Relaxed structures from a DFT study of Ga in place of Zr at the 180° domain wall on (010) in polar orthorhombic (Pca21) ZrO2

They can include metastable forms and reference structures, such as a clean host or a free molecule. Learned potentials proposed many of the starting structures, and made any amorphous part.

The defect with the wall at one place (GaO112Zr55, charge -1), relaxed in r2SCAN+rVV10:
168
Lattice="5.0826 5.2714 0 -5.0826 5.2714 0 0.0007 0.0002 35.3542" pbc="T T T"
O -1.23 1.377 0.218
O -3.772 6.53 0.219
O 1.311 6.53 0.219
O -1.23 6.649 0.218
Zr 0.074 2.812 1.16
Zr -2.467 5.098 1.161
Zr 2.615 5.098 1.161
Zr 0.074 8.084 1.16
O -3.116 3.313 2.137
O 1.967 3.313 2.137
O -0.574 4.599 2.137
O -0.574 9.87 2.137
O -0.557 1.961 2.898
O -3.098 5.953 2.898
O 1.985 5.953 2.898
O -0.557 7.232 2.898
Zr 0.113 0.17 3.873
Zr 0.113 5.442 3.873
Zr -2.428 7.745 3.874
Zr 2.654 7.745 3.874
O -1.149 3.868 4.849
O -3.69 4.05 4.849
O 1.393 4.05 4.848
O -1.149 9.139 4.849
O -1.154 1.231 5.243
O -1.154 6.503 5.244
O -3.695 6.686 5.243
O 1.387 6.687 5.243
Zr 0.115 2.806 6.234
Zr -2.427 5.114 6.235
Zr 2.656 5.114 6.235
Zr 0.115 8.078 6.234
O -3.12 3.338 7.22
O 1.963 3.338 7.219
O -0.578 4.584 7.219
O -0.578 9.856 7.22
O -0.58 1.944 7.931
O -3.12 5.98 7.931
O 1.962 5.98 7.931
O -0.58 7.215 7.931
Zr 0.124 0.17 8.944
Zr 0.123 5.441 8.943
Zr -2.418 7.756 8.945
Zr 2.666 7.756 8.944
O -1.13 3.863 9.914
O -3.671 4.065 9.917
O 1.412 4.065 9.913
O -1.13 9.134 9.916
O -1.144 1.229 10.297
O -1.143 6.504 10.297
O -3.685 6.698 10.297
O 1.397 6.698 10.296
Zr 0.129 2.812 11.313
Zr -2.409 5.121 11.313
Zr 2.667 5.12 11.309
Zr 0.129 8.079 11.311
O -3.114 3.347 12.286
O 1.972 3.343 12.286
O -0.564 4.594 12.282
O -0.58 9.853 12.291
O -0.588 1.941 12.984
O -3.123 5.995 12.988
O 1.956 5.992 12.985
O -0.58 7.221 12.997
Zr 0.128 0.176 14.009
Zr 0.133 5.445 14.029
Zr -2.406 7.769 14.024
Zr 2.657 7.756 14.02
O -1.121 3.86 14.96
O -3.669 4.072 14.969
O 1.432 4.076 14.978
O -1.112 9.138 15.02
O -3.689 6.702 15.347
O -1.145 1.227 15.351
O -1.147 6.504 15.364
O 1.392 6.702 15.363
Zr 0.122 2.798 16.372
Zr -2.418 5.118 16.361
Zr 2.702 5.118 16.41
Zr 0.135 8.101 16.422
O -3.079 3.307 17.305
O 1.956 3.335 17.33
O -0.592 4.569 17.332
O -0.565 9.858 17.448
O -0.579 1.919 18.044
O -3.136 5.957 18.033
O 1.886 5.969 18.038
O -0.618 7.201 18.061
Ga 0.235 0.264 18.934
Zr 2.639 7.7 19.039
Zr 0.058 5.427 19.055
Zr -2.471 7.742 19.059
O -1.243 3.84 20.018
O 1.304 4.042 20.011
O -3.852 4.097 19.954
O -1.302 9.003 20.148
O 3.931 6.43 20.349
O 1.358 1.415 20.403
O -1.188 6.441 20.419
O 1.363 6.676 20.412
Zr -2.533 5.095 21.337
Zr 2.651 5.091 21.339
Zr 0.055 2.775 21.36
Zr 0.059 8.071 21.354
O -3.144 3.309 22.327
O 1.893 3.312 22.381
O -0.632 4.569 22.358
O -0.603 9.845 22.394
O -0.624 1.942 23.111
O -3.158 5.938 23.117
O 1.939 5.935 23.114
O -0.61 7.224 23.124
Zr 0.051 5.427 24.041
Zr 0.051 0.167 24.081
Zr -2.491 7.725 24.059
Zr 2.587 7.717 24.054
O 1.299 3.893 25.049
O -1.243 3.991 25.039
O 1.299 9.161 25.034
O 3.839 3.998 25.052
O -1.21 6.511 25.479
O 3.867 6.524 25.48
O -3.752 6.646 25.482
O 1.33 6.644 25.477
Zr 0.026 2.805 26.4
Zr -2.51 5.088 26.397
Zr 2.563 5.091 26.401
Zr 0.025 8.067 26.396
O -1.86 3.308 27.4
O -4.403 4.586 27.392
O 0.679 4.587 27.402
O -1.862 8.576 27.401
O 0.659 1.958 28.166
O -1.881 5.936 28.164
O 3.202 5.937 28.165
O 0.661 7.229 28.164
Zr 0.004 0.163 29.108
Zr 0.002 5.437 29.114
Zr -2.539 7.731 29.113
Zr 2.545 7.731 29.113
O 1.279 3.867 30.105
O -1.263 4.031 30.105
O 3.82 4.031 30.104
O 1.279 9.139 30.103
O -1.273 1.398 30.512
O -3.815 6.499 30.513
O 1.268 6.501 30.513
O -1.273 6.67 30.513
Zr 0.009 2.799 31.467
Zr -2.533 5.101 31.468
Zr 2.551 5.1 31.467
Zr 0.009 8.072 31.467
O -1.867 3.311 32.452
O -4.409 4.59 32.452
O 0.674 4.59 32.452
O -1.867 8.583 32.452
O 0.684 1.963 33.218
O -1.859 5.941 33.218
O 3.224 5.941 33.218
O 0.683 7.234 33.218
Zr 0.039 0.175 34.181
Zr 0.039 5.447 34.18
Zr -2.503 7.73 34.181
Zr 2.58 7.73 34.181
O -1.2 3.895 35.134
O -3.741 4.012 35.134
O 1.341 4.012 35.134
O -1.2 9.167 35.134
